Relaxed surfaces of C2Al4SSe (P3m1)

Miller indices refer to the conventional cell with roughly a = 3.4 Å, c = 12.5 Å. A slab's termination, or an adsorbate's site, needn't be the most stable one. Unless it was free, the lattice is the bulk crystal's, which may come from another functional.

A (0001) slab (4 Al, 2 C, 1 S and 1 Se atoms), relaxed in r2SCAN with the first 4 atoms held:
8
Lattice="3.5363 0 0 -1.7681 3.0625 0 0 0 22.4863" pbc="T T F"
C 1.768 1.021 10.121
Al 0 2.042 10.447
Al 1.768 1.021 12.216
C 0 2.042 12.545
Se 0 2.042 6.96
Al 1.768 1.021 8.199
Al 0 2.042 14.465
S 1.768 1.021 15.526

A (10-13) slab (20 Al, 10 C, 5 S and 5 Se atoms), relaxed in r2SCAN with the first 24 atoms held:
40
Lattice="3.5363 0 0 1.7681 15.2552 0 0 0 29.6733" pbc="T T F"
Al 3.536 6.554 11.505
Al 1.768 11.606 11.48
Se 1.768 1.926 11.85
C 1.768 5.68 12.124
C 3.536 8.229 12.768
S 3.536 11.839 12.934
Al 3.536 2.301 13.411
Al 1.768 7.352 13.385
Al 1.768 4.71 13.949
Al 3.536 9.762 13.925
Se 3.536 0.082 14.294
C 3.536 3.835 14.569
C 1.768 6.385 15.213
S 1.768 9.994 15.379
Al 3.536 5.507 15.83
Al 1.768 0.456 15.856
Al 3.536 2.865 16.394
Al 1.768 7.918 16.37
Se 3.536 13.493 16.739
C 1.768 1.991 17.013
C 3.536 4.54 17.658
S 3.536 8.15 17.824
Al 1.768 3.663 18.275
Al 1.768 13.867 18.3
Se 1.768 7.098 6.943
Al 3.536 6.374 8.341
Se 3.536 4.045 9.184
Al 1.768 8.374 9.281
C 3.536 7.6 9.821
C 1.768 10.05 10.445
Al 1.768 4.214 10.853
Al 3.536 9.253 11.017
Al 1.768 0.966 18.765
Al 3.536 6.027 18.887
C 3.536 0.181 19.33
C 1.768 2.629 19.956
S 1.768 6.13 20.386
Al 3.536 1.893 20.477
Al 1.768 3.956 21.348
S 3.536 3.41 22.611
